Relaxed structures: P6/mmm LaCu2(0001) on Fm-3m Li2O(111)

4 cells of LaCu2(0001) on 7 of Li2O(111), with [2-1-10] along [2-31]; the film is strained by −0.3% and −0.3% in the plane and +0.6% along its normal. The learned potential PET-MAD placed the film on the substrate, for up to three pairs of terminations. DFT then relaxed up to 6 Å on each side of the interface, with the rest of the substrate held and the rest of the film rigid, and the same atoms of each slab alone.

The interface (24 Cu, 12 La, 98 Li and 49 O atoms), relaxed in r2SCAN+rVV10:
183
Lattice="-1.6139 8.3859 0 -6.4555 -5.5906 0 0 0 43.2" pbc="T T F"
Li -6.454 -3.729 7.514
Li -4.84 -0.934 7.514
Li -1.612 -0.934 7.514
Li -6.454 1.861 7.514
Li -3.226 1.861 7.514
Li -4.84 4.656 7.514
Li -1.612 4.656 7.514
O -4.839 -2.797 8.141
O -6.453 -0.001 8.141
O -3.225 -0.001 8.141
O -8.067 2.794 8.141
O -4.839 2.794 8.141
O -1.611 2.794 8.141
O -3.225 5.589 8.141
Li -6.451 -1.863 8.8
Li -3.223 -1.863 8.8
Li -4.837 0.932 8.8
Li -1.61 0.932 8.8
Li -6.451 3.727 8.8
Li -3.223 3.727 8.8
Li -1.61 6.522 8.8
Li -4.841 -2.798 10.111
Li -6.455 -0.002 10.111
Li -3.227 -0.002 10.111
Li -4.841 2.793 10.111
Li -1.613 2.793 10.111
Li -3.227 5.588 10.111
Li -1.613 8.383 10.111
O -6.451 -1.864 10.769
O -3.223 -1.864 10.769
O -4.837 0.931 10.769
O -1.609 0.931 10.769
O -6.451 3.726 10.769
O -3.223 3.726 10.769
O -1.609 6.522 10.769
Li -6.454 -3.729 11.415
Li -4.84 -0.934 11.415
Li -1.613 -0.934 11.415
Li -6.454 1.862 11.415
Li -3.227 1.862 11.415
Li -4.84 4.657 11.415
Li -1.613 4.657 11.415
Li -6.455 -1.863 12.721
Li -3.228 -1.863 12.721
Li -4.842 0.932 12.721
Li -1.614 0.932 12.721
Li -6.455 3.727 12.721
Li -3.228 3.727 12.721
Li -1.614 6.522 12.721
O -6.455 -3.727 13.38
O -4.842 -0.932 13.38
O -1.614 -0.932 13.38
O -6.455 1.863 13.38
O -3.228 1.863 13.38
O -4.842 4.659 13.38
O -1.614 4.659 13.38
Li -4.842 -2.795 14.038
Li -6.455 0 14.038
Li -3.228 0 14.038
Li 0 0 14.038
Li -4.842 2.795 14.038
Li -1.614 2.795 14.038
Li -3.228 5.591 14.038
Li -6.455 -3.727 15.356
Li -4.842 -0.932 15.356
Li -1.614 -0.932 15.356
Li -6.455 1.863 15.356
Li -3.228 1.863 15.356
Li -4.842 4.659 15.356
Li -1.614 4.659 15.356
O -4.842 -2.795 16.015
O -6.455 0 16.015
O -3.228 0 16.015
O 0 0 16.015
O -4.842 2.795 16.015
O -1.614 2.795 16.015
O -3.228 5.591 16.015
Li -6.455 -1.863 16.674
Li -3.228 -1.863 16.674
Li -4.842 0.932 16.674
Li -1.614 0.932 16.674
Li -6.455 3.727 16.674
Li -3.228 3.727 16.674
Li -1.614 6.522 16.674
Li -4.842 -2.795 17.991
Li -6.455 0 17.991
Li -3.228 0 17.991
Li 0 0 17.991
Li -4.842 2.795 17.991
Li -1.614 2.795 17.991
Li -3.228 5.591 17.991
O -6.455 -1.863 18.65
O -3.228 -1.863 18.65
O -4.842 0.932 18.65
O -1.614 0.932 18.65
O -6.455 3.727 18.65
O -3.228 3.727 18.65
O -1.614 6.522 18.65
Li -6.455 -3.727 19.309
Li -4.842 -0.932 19.309
Li -1.614 -0.932 19.309
Li -6.455 1.863 19.309
Li -3.228 1.863 19.309
Li -4.842 4.659 19.309
Li -1.614 4.659 19.309
Li -6.459 -1.853 20.614
Li -3.224 -1.869 20.626
Li -4.844 0.939 20.626
Li -1.611 0.935 20.625
Li -6.447 3.719 20.628
Li -3.24 3.725 20.624
Li -1.606 6.518 20.627
O -1.61 -0.939 21.229
O -6.481 -3.717 21.264
O -4.852 -0.927 21.269
O -6.435 1.852 21.304
O -3.222 1.887 21.302
O -4.846 4.644 21.273
O -1.59 4.661 21.308
Li -4.884 -2.8 21.903
Li -3.238 0.006 21.909
Li -8.053 2.786 21.916
Li -1.623 2.839 21.929
Li -3.2 5.569 21.927
Li -6.435 0 21.955
Li -4.836 2.786 21.975
Li -6.524 -3.746 23.237
Li -1.629 -0.934 23.152
Li -4.908 4.734 23.226
Li -4.807 -0.999 23.269
Li -3.137 1.846 23.308
Li -6.462 1.853 23.353
Li -1.559 4.703 23.399
O -4.88 -2.819 23.819
O -3.185 -0.027 23.811
O -0.019 -0.002 23.814
O -3.226 5.624 23.835
O -4.852 2.799 24.019
O -6.39 0.006 24.066
O -1.653 2.814 24.064
Li -4.646 0.852 24.521
Li -6.594 3.785 24.544
Li -3.342 3.893 24.492
Li -3.155 -1.848 24.643
Li -1.753 6.692 24.648
Li -6.352 -2.022 24.73
Li -1.583 0.707 24.698
Cu -6.17 0.074 26.149
Cu -4.974 2.709 26.137
Cu -2.138 2.775 26.134
Cu -2.094 5.186 26.611
Cu -4.372 -1.578 26.946
Cu -5.074 -3.937 26.982
Cu -1.904 -1.222 27.154
Cu -0.954 1.033 27.326
La -3.657 0.874 28.304
La -7.273 1.868 28.357
La -4.253 4.657 28.432
La -6.788 -1.958 28.487
Cu -1.868 -1.188 30.039
Cu -1.06 1.111 30.073
Cu -5.113 -3.996 30.209
Cu -4.265 -1.65 30.192
Cu -2.668 2.97 30.431
Cu -1.892 5.35 30.411
Cu -5.889 0.188 30.46
Cu -5.1 2.535 30.469
La -6.717 -2.13 32.21
La -3.489 0.665 32.21
La -7.523 2.063 32.21
La -4.296 4.858 32.21
Cu -5.093 -3.99 34.177
Cu -4.285 -1.662 34.177
Cu -1.865 -1.195 34.177
Cu -5.9 0.203 34.177
Cu -1.057 1.134 34.177
Cu -5.092 2.531 34.177
Cu -2.672 2.998 34.177
Cu -1.864 5.326 34.177
La -6.708 -2.13 35.821
La -3.48 0.665 35.821
La -7.514 2.063 35.821
La -4.287 4.858 35.821

The strained slab of P6/mmm LaCu2(0001) alone (24 Cu and 12 La atoms), relaxed in r2SCAN+rVV10:
36
Lattice="-1.6139 8.3859 0 -6.4555 -5.5906 0 0 0 22.4" pbc="T T F"
Cu -5.076 -3.982 6.571
Cu -4.274 -1.666 6.573
Cu -1.849 -1.187 6.573
Cu -5.883 0.211 6.57
Cu -1.046 1.13 6.573
Cu -5.081 2.527 6.57
Cu -2.655 3.006 6.571
Cu -1.853 5.323 6.572
La -6.693 -2.125 8.343
La -3.465 0.671 8.343
La -7.499 2.068 8.343
La -4.272 4.862 8.343
Cu -5.082 -3.999 10.305
Cu -4.268 -1.65 10.303
Cu -1.855 -1.204 10.303
Cu -5.889 0.194 10.305
Cu -1.041 1.146 10.304
Cu -5.075 2.543 10.306
Cu -2.661 2.989 10.305
Cu -1.848 5.339 10.304
La -6.692 -2.127 12.199
La -3.465 0.669 12.199
La -7.499 2.066 12.199
La -4.272 4.862 12.199
Cu -5.069 -3.987 14.166
Cu -4.261 -1.658 14.167
Cu -1.841 -1.191 14.166
Cu -5.876 0.207 14.166
Cu -1.033 1.137 14.167
Cu -5.068 2.535 14.167
Cu -2.648 3.002 14.166
Cu -1.84 5.33 14.167
La -6.683 -2.126 15.81
La -3.456 0.669 15.81
La -7.49 2.067 15.81
La -4.263 4.862 15.81

The interface (24 Cu, 12 La, 98 Li and 49 O atoms), relaxed in r2SCAN+rVV10:
183
Lattice="-1.6139 8.3859 0 -6.4555 -5.5906 0 0 0 43.2" pbc="T T F"
Li -6.454 -3.729 7.407
Li -4.84 -0.934 7.407
Li -1.612 -0.934 7.407
Li -6.454 1.861 7.407
Li -3.226 1.861 7.407
Li -4.84 4.656 7.407
Li -1.612 4.656 7.407
O -4.839 -2.797 8.034
O -6.453 -0.001 8.034
O -3.225 -0.001 8.034
O -8.067 2.794 8.034
O -4.839 2.794 8.034
O -1.611 2.794 8.034
O -3.225 5.589 8.034
Li -6.451 -1.863 8.693
Li -3.223 -1.863 8.693
Li -4.837 0.932 8.693
Li -1.61 0.932 8.693
Li -6.451 3.727 8.693
Li -3.223 3.727 8.693
Li -1.61 6.522 8.693
Li -4.841 -2.798 10.004
Li -6.455 -0.002 10.004
Li -3.227 -0.002 10.004
Li -4.841 2.793 10.004
Li -1.613 2.793 10.004
Li -3.227 5.588 10.004
Li -1.613 8.383 10.004
O -6.451 -1.864 10.662
O -3.223 -1.864 10.662
O -4.837 0.931 10.662
O -1.609 0.931 10.662
O -6.451 3.726 10.662
O -3.223 3.726 10.662
O -1.609 6.522 10.662
Li -6.454 -3.729 11.308
Li -4.84 -0.934 11.308
Li -1.613 -0.934 11.308
Li -6.454 1.862 11.308
Li -3.227 1.862 11.308
Li -4.84 4.657 11.308
Li -1.613 4.657 11.308
Li -6.455 -1.863 12.614
Li -3.228 -1.863 12.614
Li -4.842 0.932 12.614
Li -1.614 0.932 12.614
Li -6.455 3.727 12.614
Li -3.228 3.727 12.614
Li -1.614 6.522 12.614
O -6.455 -3.727 13.273
O -4.842 -0.932 13.273
O -1.614 -0.932 13.273
O -6.455 1.863 13.273
O -3.228 1.863 13.273
O -4.842 4.659 13.273
O -1.614 4.659 13.273
Li -4.842 -2.795 13.931
Li -6.455 0 13.931
Li -3.228 0 13.931
Li 0 0 13.931
Li -4.842 2.795 13.931
Li -1.614 2.795 13.931
Li -3.228 5.591 13.931
Li -6.455 -3.727 15.249
Li -4.842 -0.932 15.249
Li -1.614 -0.932 15.249
Li -6.455 1.863 15.249
Li -3.228 1.863 15.249
Li -4.842 4.659 15.249
Li -1.614 4.659 15.249
O -4.842 -2.795 15.908
O -6.455 0 15.908
O -3.228 0 15.908
O 0 0 15.908
O -4.842 2.795 15.908
O -1.614 2.795 15.908
O -3.228 5.591 15.908
Li -6.455 -1.863 16.567
Li -3.228 -1.863 16.567
Li -4.842 0.932 16.567
Li -1.614 0.932 16.567
Li -6.455 3.727 16.567
Li -3.228 3.727 16.567
Li -1.614 6.522 16.567
Li -4.842 -2.795 17.884
Li -6.455 0 17.884
Li -3.228 0 17.884
Li 0 0 17.884
Li -4.842 2.795 17.884
Li -1.614 2.795 17.884
Li -3.228 5.591 17.884
O -6.455 -1.863 18.543
O -3.228 -1.863 18.543
O -4.842 0.932 18.543
O -1.614 0.932 18.543
O -6.455 3.727 18.543
O -3.228 3.727 18.543
O -1.614 6.522 18.543
Li -6.455 -3.727 19.202
Li -4.842 -0.932 19.202
Li -1.614 -0.932 19.202
Li -6.455 1.863 19.202
Li -3.228 1.863 19.202
Li -4.842 4.659 19.202
Li -1.614 4.659 19.202
Li -6.452 -1.867 20.509
Li -3.227 -1.869 20.512
Li -4.842 0.931 20.512
Li -1.613 0.936 20.51
Li -6.459 3.725 20.51
Li -3.223 3.728 20.512
Li -1.616 6.524 20.512
O -6.454 -3.727 21.192
O -4.84 -0.945 21.16
O -1.608 -0.928 21.16
O -6.465 1.865 21.161
O -3.22 1.871 21.159
O -4.847 4.66 21.164
O -1.611 4.652 21.164
Li -4.844 -2.816 21.826
Li -6.455 -0.013 21.809
Li -3.219 0.001 21.805
Li -0.014 0.013 21.825
Li -4.849 2.8 21.808
Li -1.595 2.802 21.827
Li -3.224 5.589 21.824
Li -4.822 -0.968 23.118
Li -1.602 -0.927 23.142
Li -6.488 1.858 23.114
Li -3.212 1.894 23.113
Li -6.456 -3.727 23.219
Li -1.61 4.646 23.153
Li -4.851 4.666 23.15
O -3.23 0.014 23.734
O -4.856 2.779 23.748
O -6.434 -0.011 23.754
O -0.029 -0.014 23.846
O -3.222 5.593 23.779
O -4.809 -2.815 23.862
O -1.618 2.827 23.854
Li -4.834 0.925 24.241
Li -3.182 -1.808 24.446
Li -3.296 3.739 24.436
Li -1.585 6.47 24.444
Li -6.389 -1.836 24.478
Li -1.682 0.968 24.455
Li -6.457 3.642 24.458
La -4.134 -3.222 27.36
La -0.822 -0.438 27.378
La -4.913 0.958 27.38
La -1.677 3.726 27.36
Cu -6.514 -3.703 29.033
Cu -5.719 -1.375 29.013
Cu -3.289 -0.912 29.003
Cu -7.321 0.495 29.027
Cu -2.48 1.406 29.015
Cu -6.504 2.818 29.04
Cu -4.087 3.286 29.008
Cu -3.29 5.609 29.003
La -4.086 -3.235 30.97
La -0.864 -0.451 30.97
La -4.893 0.949 30.974
La -1.673 3.747 30.968
Cu -6.505 -3.708 32.89
Cu -5.697 -1.379 32.891
Cu -3.277 -0.913 32.89
Cu -7.312 0.485 32.89
Cu -2.469 1.416 32.891
Cu -6.504 2.814 32.891
Cu -4.084 3.28 32.89
Cu -3.276 5.609 32.891
La -4.077 -3.24 34.823
La -0.85 -0.445 34.823
La -4.884 0.953 34.823
La -1.657 3.748 34.823
Cu -6.499 -3.703 36.594
Cu -5.691 -1.373 36.591
Cu -3.271 -0.908 36.594
Cu -7.306 0.49 36.594
Cu -2.463 1.422 36.591
Cu -6.498 2.82 36.591
Cu -4.078 3.285 36.594
Cu -3.27 5.615 36.591

The strained slab of P6/mmm LaCu2(0001) alone (24 Cu and 12 La atoms), relaxed in r2SCAN+rVV10:
36
Lattice="-1.6139 8.3859 0 -6.4555 -5.5906 0 0 0 22.4" pbc="T T F"
La -4.094 -3.258 6.579
La -0.866 -0.463 6.579
La -4.901 0.935 6.579
La -1.673 3.73 6.579
Cu -6.513 -3.72 8.247
Cu -5.709 -1.398 8.246
Cu -3.285 -0.925 8.247
Cu -7.32 0.473 8.247
Cu -2.481 1.398 8.246
Cu -6.515 2.795 8.246
Cu -4.092 3.268 8.247
Cu -3.288 5.59 8.246
La -4.094 -3.258 10.195
La -0.866 -0.463 10.195
La -4.901 0.935 10.195
La -1.673 3.73 10.195
Cu -6.513 -3.72 12.1
Cu -5.705 -1.391 12.101
Cu -3.285 -0.924 12.1
Cu -7.319 0.473 12.1
Cu -2.477 1.405 12.101
Cu -6.511 2.802 12.101
Cu -4.092 3.269 12.1
Cu -3.284 5.598 12.101
La -4.085 -3.252 14.033
La -0.857 -0.457 14.033
La -4.892 0.941 14.033
La -1.664 3.736 14.033
Cu -6.507 -3.715 15.804
Cu -5.699 -1.385 15.801
Cu -3.279 -0.92 15.804
Cu -7.314 0.478 15.804
Cu -2.471 1.41 15.801
Cu -6.505 2.808 15.801
Cu -4.086 3.273 15.804
Cu -3.278 5.603 15.801
